Relaxed point defects in Ba6Mg19Al4 (Immm)

Each is one defect in a periodic cell, named by the atoms that it adds and removes. Nearby atoms may have rearranged, and its site needn't be the most stable one. Unless it was free, the lattice is the bulk crystal's, which may come from another functional.

One interstitial H atom (Al8Ba12HMg38, net moment 0.9 μB), relaxed in r2SCAN with the lattice free:
59
Lattice="0 -10.4523 0 10.5421 0 0 0 0 14.8552" pbc="T T T"
Mg 5.261 -7.827 1.806
Mg 2.625 -5.232 1.797
Mg 7.897 -5.232 1.797
Mg 5.261 -2.637 1.806
Al 10.532 -6.673 2.609
Al 10.532 -3.791 2.609
Mg 3.751 -0.006 2.67
Mg 6.771 -0.006 2.67
Ba 10.532 -0.006 3.028
Mg 2.625 -7.845 3.69
Mg 7.897 -7.845 3.69
Mg 2.625 -2.619 3.69
Mg 7.897 -2.619 3.69
Ba 5.261 -5.232 4.296
Mg 1.505 -5.232 4.727
Mg 9.017 -5.232 4.727
Al 5.261 -9.018 4.787
Al 5.261 -1.446 4.787
Mg 10.532 -7.876 5.561
Mg 10.532 -2.588 5.561
Mg 2.61 -0.006 5.575
Mg 7.912 -0.006 5.575
Ba 3.118 -7.445 7.415
Ba 7.404 -7.445 7.415
Mg 10.532 -5.232 7.415
Ba 3.118 -3.019 7.415
Ba 7.404 -3.019 7.415
Mg 5.261 -0.006 7.415
Mg 10.532 -0.006 7.415
Mg 10.532 -7.876 9.27
Mg 10.532 -2.588 9.27
Mg 2.61 -0.006 9.256
Mg 7.912 -0.006 9.256
Al 5.261 -9.018 10.043
Al 5.261 -1.446 10.043
Mg 1.505 -5.232 10.104
Mg 9.017 -5.232 10.104
Ba 5.261 -5.232 10.534
Mg 2.625 -7.845 11.14
Mg 7.897 -7.845 11.14
Mg 2.625 -2.619 11.141
Mg 7.897 -2.619 11.141
Ba 10.532 -0.006 11.803
Al 10.532 -6.673 12.221
Al 10.532 -3.791 12.221
Mg 3.751 -0.006 12.16
Mg 6.771 -0.006 12.16
Mg 5.261 -7.827 13.024
Mg 2.625 -5.232 13.033
Mg 7.897 -5.232 13.033
Mg 5.261 -2.637 13.024
Ba 2.082 -8.299 14.843
Ba 8.44 -8.299 14.843
Mg 5.261 -5.232 14.843
Mg 10.532 -5.232 14.843
Ba 2.082 -2.165 14.843
Ba 8.44 -2.165 14.843
Mg 5.261 -0.006 14.843
H 10.532 -0.006 14.843
